Relaxed structures: Fm-3m Ag(111) on Fm-3m Mg2Ge(111)

7 cells of Ag(111) on 3 of Mg2Ge(111), with [12-3] along [1-21]; the film is strained by +1.7% and +1.7% in the plane and −1.1% along its normal. The learned potential PET-MAD placed the film on the substrate, for up to three pairs of terminations. DFT then relaxed up to 6 Å on each side of the interface, with the rest of the substrate held and the rest of the film rigid, and the same atoms of each slab alone.

The interface (Ag35Ge21Mg42), relaxed in r2SCAN+rVV10:
98
Lattice="0 7.7679 0 -6.7272 -3.884 0 0 0 50.4" pbc="T T F"
Mg -2.243 -1.294 7.659
Mg -4.485 2.59 7.659
Mg -0.001 2.59 7.659
Ge -4.486 0 8.361
Ge -0.002 0 8.361
Ge -2.244 3.884 8.361
Mg -4.484 -2.589 9.36
Mg -6.726 1.295 9.36
Mg -2.242 1.295 9.36
Mg -4.484 0 11.158
Mg -6.726 3.884 11.158
Mg -2.241 3.884 11.158
Ge -4.485 -2.589 12.099
Ge -2.242 1.295 12.099
Ge 0 5.179 12.099
Mg -2.242 -1.295 12.999
Mg -4.485 2.589 12.999
Mg 0 2.589 12.999
Mg -4.485 -2.589 14.83
Mg -2.242 1.295 14.83
Mg 0 5.179 14.83
Ge -2.242 -1.295 15.745
Ge -4.485 2.589 15.745
Ge 0 2.589 15.745
Mg -4.485 0 16.66
Mg 0 0 16.66
Mg -2.242 3.884 16.66
Mg -2.242 -1.295 18.491
Mg -4.485 2.589 18.491
Mg 0 2.589 18.491
Ge -4.485 0 19.407
Ge 0 0 19.407
Ge -2.242 3.884 19.407
Mg -4.485 -2.589 20.322
Mg -2.242 1.295 20.322
Mg 0 5.179 20.322
Mg -4.485 0 22.153
Mg 0 0 22.153
Mg -2.242 3.884 22.153
Ge -4.485 -2.589 23.069
Ge -2.242 1.295 23.069
Ge 0 5.179 23.069
Mg -2.242 -1.295 23.984
Mg -4.485 2.589 23.984
Mg 0 2.589 23.984
Mg -4.485 -2.589 25.815
Mg -2.242 1.295 25.815
Mg 0 5.179 25.815
Ge -6.726 -1.29 26.744
Ge -4.482 2.589 26.732
Ge -2.246 6.47 26.725
Mg -0.005 -0.003 27.637
Mg -4.479 0.002 27.663
Mg -2.242 3.885 27.66
Mg -6.714 -1.284 29.508
Mg -2.258 -1.3 29.468
Mg -4.479 2.577 29.484
Ge -6.724 -3.883 30.376
Ge -4.487 0 30.477
Ge -2.24 3.873 30.467
Mg -2.218 1.265 31.215
Mg -4.48 5.147 31.237
Mg -0.032 5.227 31.224
Ag -0.456 7.412 33.179
Ag -3.445 0.066 33.338
Ag -2.348 5.087 33.26
Ag -4.308 2.916 33.376
Ag -1.411 2.403 33.529
Ag -5.311 -2.077 33.672
Ag -6.197 0.694 33.688
Ag -2.053 -0.989 35.64
Ag -3.068 1.769 35.74
Ag -0.206 1.222 35.819
Ag -5.916 2.442 35.782
Ag -1.129 4.028 35.831
Ag -3.931 4.551 35.777
Ag -4.91 -0.423 35.875
Ag -3.671 -1.53 38.102
Ag -6.554 -0.975 38.102
Ag -1.749 0.689 38.102
Ag -4.632 1.244 38.102
Ag -2.71 3.464 38.102
Ag -5.593 4.019 38.102
Ag -0.788 5.683 38.102
Ag -5.272 -2.09 40.429
Ag -3.35 0.129 40.429
Ag -6.233 0.684 40.429
Ag -1.428 2.349 40.429
Ag -4.311 2.904 40.429
Ag -2.389 5.123 40.429
Ag -0.467 7.342 40.429
Ag -2.068 -0.976 42.756
Ag -4.951 -0.421 42.756
Ag -0.146 1.243 42.756
Ag -3.029 1.798 42.756
Ag -5.912 2.353 42.756
Ag -1.107 4.017 42.756
Ag -3.99 4.572 42.756

The strained slab of Fm-3m Ag(111) alone (Ag35), relaxed in r2SCAN+rVV10:
35
Lattice="0 7.7679 0 -6.7272 -3.884 0 0 0 22.4" pbc="T T F"
Ag -5.275 -2.081 6.558
Ag -3.347 0.137 6.556
Ag -6.229 0.696 6.559
Ag -1.429 2.361 6.556
Ag -4.311 2.915 6.557
Ag -2.389 5.133 6.557
Ag -0.469 7.352 6.554
Ag -2.065 -0.974 8.882
Ag -4.949 -0.419 8.882
Ag -0.148 1.247 8.881
Ag -3.031 1.798 8.879
Ag -5.911 2.362 8.881
Ag -1.106 4.02 8.882
Ag -3.986 4.575 8.881
Ag -3.668 -1.53 11.192
Ag -6.551 -0.975 11.192
Ag -1.746 0.69 11.192
Ag -4.629 1.245 11.192
Ag -2.707 3.464 11.192
Ag -5.59 4.019 11.192
Ag -0.785 5.684 11.192
Ag -5.269 -2.09 13.518
Ag -3.347 0.13 13.518
Ag -6.23 0.684 13.518
Ag -1.425 2.349 13.518
Ag -4.308 2.904 13.518
Ag -2.386 5.123 13.518
Ag -0.463 7.343 13.518
Ag -2.065 -0.976 15.846
Ag -4.948 -0.421 15.846
Ag -0.143 1.243 15.846
Ag -3.026 1.798 15.846
Ag -5.909 2.353 15.846
Ag -1.104 4.018 15.846
Ag -3.987 4.573 15.846
